Relaxed structures: Pmmn Cu3Sn(100) on P63/mmc WSe2(0001)

2 cells of Cu3Sn(100) on 6 of WSe2(0001), with [010] along [1-100]; the film is strained by +4.7% and +4.0% in the plane and −3.6% along its normal. The learned potential PET-MAD placed the film on the substrate, for up to three pairs of terminations. DFT then relaxed up to 6 Å on each side of the interface, with the rest of the substrate held and the rest of the film rigid, and the same atoms of each slab alone.

The strained slab of Pmmn Cu3Sn(100) alone (36 Cu and 12 Sn atoms), relaxed in r2SCAN+rVV10:
48
Lattice="0 5.7146 0 -9.8979 0 0 0 0 24" pbc="T T F"
Sn -8.257 3.538 6.655
Sn -3.309 3.538 6.655
Cu -8.746 0.682 7.041
Cu -3.802 0.68 7.041
Cu -5.776 2.278 6.967
Cu -0.825 2.279 6.966
Cu -5.776 4.799 6.967
Cu -0.824 4.799 6.967
Sn -6.737 0.681 8.896
Sn -1.789 0.682 8.893
Cu -9.2 2.215 8.943
Cu -4.251 2.214 8.943
Cu -9.198 4.864 8.943
Cu -4.251 4.861 8.943
Cu -6.634 3.538 8.976
Cu -1.685 3.54 8.975
Cu -8.653 0.682 10.939
Cu -3.703 0.681 10.938
Cu -5.794 2.195 10.97
Cu -0.846 2.195 10.97
Cu -5.793 4.881 10.971
Cu -0.845 4.882 10.97
Sn -8.297 3.538 11.072
Sn -3.348 3.538 11.072
Sn -6.778 0.68 12.965
Sn -1.829 0.68 12.965
Cu -9.276 2.062 13.04
Cu -4.327 2.062 13.04
Cu -9.272 5.014 13.041
Cu -4.323 5.014 13.041
Cu -6.494 3.539 13.064
Cu -1.545 3.539 13.064
Cu -8.461 0.684 15.037
Cu -3.512 0.684 15.037
Cu -5.888 2.024 15.06
Cu -0.939 2.024 15.06
Sn -8.362 3.54 15.138
Sn -3.413 3.54 15.138
Cu -5.884 5.054 15.061
Cu -0.935 5.054 15.061
Cu -9.312 1.938 17.047
Cu -4.363 1.938 17.047
Cu -6.35 3.54 16.988
Cu -1.401 3.54 16.988
Cu -9.309 5.143 17.049
Cu -4.36 5.143 17.049
Sn -6.814 0.683 17.349
Sn -1.865 0.683 17.349
